Relaxed point defects in BiNbO4 (Pnna)

Each is one defect in a periodic cell, named by the atoms that it adds and removes. Nearby atoms may have rearranged, and its site needn't be the most stable one. Unless it was free, the lattice is the bulk crystal's, which may come from another functional.

O in place of one Bi atom (Bi15Nb16O65, charge -5), loosely relaxed in r2SCAN:
96
Lattice="11.4203 0 0 5.7101 0 -10.0313 0 11.728 0" pbc="T T T"
O 7.715 3.76 -9.994
O 6.521 8.134 -9.953
O 12.199 8.147 -9.99
O 9.064 1.38 -9.877
O 14.754 1.145 -9.61
O 10.882 10.653 -9.497
O 16.61 10.553 -9.427
Bi 12.863 0.029 -8.871
Nb 9.384 2.917 -8.862
Nb 15.146 2.919 -8.759
Nb 16.236 8.705 -8.829
Nb 10.577 8.803 -8.761
Bi 7.138 5.812 -8.705
Bi 12.83 5.85 -8.627
O 9.104 4.875 -8.142
O 5.144 6.932 -8.002
O 14.696 4.656 -7.901
O 10.981 7.042 -7.908
O 13.413 2.266 -7.669
O 4.993 2.243 -7.552
O 10.572 2.185 -7.59
O 12.233 9.491 -7.563
O 7.644 0.018 -7.466
O 7.845 2.651 -7.477
O 15.015 9.347 -7.548
O 9.398 9.381 -7.375
O 6.374 9.299 -7.325
O 11.823 4.671 -7.172
O 6.154 4.781 -7.097
O 13.745 6.933 -7.051
O 8.056 6.973 -7.095
Bi 5.652 11.508 -7.069
Bi 9.986 5.798 -6.445
Bi 4.222 5.87 -6.373
Bi 9.525 11.66 -6.448
Nb 12.237 2.865 -6.293
Nb 6.556 3.032 -6.214
Nb 7.747 8.679 -6.182
Nb 13.427 8.841 -6.25
O 11.908 1.141 -5.521
O 6.245 1.248 -5.369
O 13.751 10.467 -5.356
O 8.149 10.396 -5.194
O 10.542 3.568 -5.14
O 13.437 3.607 -5.065
O 4.855 3.678 -5.084
O 3.716 8.051 -5.14
O 9.372 7.919 -5.005
O 12.223 8.066 -4.967
O 7.723 3.737 -4.916
O 6.584 7.988 -4.867
O 5.417 10.505 -4.775
O 10.909 10.514 -4.664
O 8.941 1.146 -4.649
O 3.25 1.163 -4.534
Bi 12.83 0.018 -3.984
Nb 4.863 8.872 -3.87
Bi 7.097 0.018 -3.829
Nb 3.68 2.826 -3.81
Nb 9.375 2.892 -3.789
Nb 10.554 8.853 -3.813
Bi 7.111 5.893 -3.641
Bi 12.809 5.902 -3.583
O 3.28 4.708 -2.959
O 9.042 4.712 -2.955
O 5.222 7.052 -2.951
O 10.97 7.05 -2.867
O 7.733 2.265 -2.562
O 3.611 9.465 -2.618
O 4.918 2.234 -2.499
O 2.041 2.315 -2.517
O 10.61 2.277 -2.541
O 6.436 9.53 -2.49
O 9.302 9.456 -2.506
O 12.127 9.512 -2.492
O 6.144 4.714 -2.126
O 11.831 4.708 -2.082
O 8.042 7.016 -2.076
O 2.378 7.059 -2.081
Bi 4.241 5.868 -1.456
Bi 9.991 5.83 -1.408
Nb 7.689 8.823 -1.279
Nb 0.837 2.872 -1.199
Nb 6.537 2.957 -1.237
Nb 1.984 8.918 -1.23
Bi 4.224 11.7 -1.116
Bi 10.166 11.694 -0.994
O 2.44 10.592 -0.554
O 0.392 1.235 -0.41
O 6.214 1.172 -0.399
O 8.08 10.56 -0.389
O 9.336 8.072 -0.093
O 4.97 3.709 -0.034
O 7.809 3.653 -0.04
O 10.577 3.682 -0.02
O 3.66 8.161 -0.005

O in place of one Bi atom (Bi15Nb16O65, charge -4, atomic moments summing to 0.8 μB), loosely relaxed in r2SCAN:
96
Lattice="11.4203 0 0 5.7101 0 -10.0313 0 11.728 0" pbc="T T T"
O 7.728 3.745 -9.965
O 12.193 8.141 -10.002
O 6.51 8.16 -9.961
O 9.068 1.354 -9.874
O 14.745 1.154 -9.629
O 10.896 10.636 -9.525
O 16.577 10.579 -9.415
Bi 12.86 0.025 -8.9
Nb 9.382 2.88 -8.844
Nb 15.143 2.922 -8.765
Nb 16.252 8.73 -8.834
Nb 10.567 8.805 -8.763
Bi 7.161 5.807 -8.697
Bi 12.821 5.852 -8.647
O 9.029 4.769 -8.002
O 5.212 6.976 -7.958
O 14.697 4.669 -7.925
O 10.957 7.022 -7.933
O 13.408 2.268 -7.667
O 10.574 2.162 -7.565
O 12.238 9.48 -7.574
O 7.54 0.084 -7.498
O 4.946 2.201 -7.533
O 7.796 2.377 -7.487
O 15.061 9.373 -7.506
O 9.4 9.429 -7.388
O 6.42 9.45 -7.336
O 6.155 4.714 -7.159
O 11.82 4.673 -7.169
O 13.766 6.942 -7.081
O 8.084 7.007 -7.119
Bi 5.428 11.495 -6.933
Bi 9.996 5.799 -6.419
Bi 4.227 5.881 -6.396
Nb 12.24 2.877 -6.301
Nb 13.428 8.837 -6.256
Bi 9.714 11.672 -6.28
Nb 6.561 3.001 -6.227
Nb 7.755 8.704 -6.197
O 11.877 1.127 -5.52
O 6.213 1.225 -5.354
O 13.761 10.47 -5.37
O 8.141 10.448 -5.246
O 10.554 3.576 -5.129
O 13.438 3.602 -5.065
O 4.885 3.652 -5.089
O 3.705 8.029 -5.128
O 7.759 3.734 -4.987
O 9.361 7.974 -5.005
O 12.219 8.072 -4.983
O 6.568 7.993 -4.914
O 5.394 10.508 -4.769
O 10.9 10.53 -4.683
O 8.96 1.145 -4.617
O 3.256 1.17 -4.563
Bi 12.863 0.028 -3.985
Nb 4.854 8.854 -3.87
Bi 7.106 0.01 -3.831
Nb 3.689 2.833 -3.816
Nb 9.386 2.917 -3.774
Nb 10.563 8.842 -3.794
Bi 7.103 5.902 -3.633
Bi 12.82 5.89 -3.586
O 3.29 4.72 -2.977
O 9.042 4.722 -2.955
O 10.965 7.05 -2.877
O 5.231 7.054 -2.945
O 7.72 2.288 -2.586
O 3.614 9.467 -2.621
O 4.908 2.239 -2.496
O 2.049 2.318 -2.527
O 10.617 2.293 -2.532
O 6.448 9.521 -2.517
O 9.314 9.459 -2.509
O 12.14 9.526 -2.517
O 6.136 4.721 -2.116
O 11.844 4.721 -2.066
O 8.054 7.022 -2.082
O 2.379 7.057 -2.088
Bi 4.233 5.872 -1.456
Bi 9.998 5.831 -1.401
Nb 7.681 8.823 -1.277
Nb 0.856 2.876 -1.19
Nb 6.531 2.957 -1.239
Nb 1.982 8.918 -1.235
Bi 4.231 11.695 -1.127
Bi 10.167 11.703 -1.005
O 2.444 10.587 -0.555
O 0.401 1.236 -0.42
O 6.217 1.171 -0.416
O 8.075 10.559 -0.406
O 9.331 8.079 -0.063
O 7.805 3.649 -0.045
O 4.957 3.692 0
O 10.591 3.672 -0.017
O 3.653 8.162 -0.013
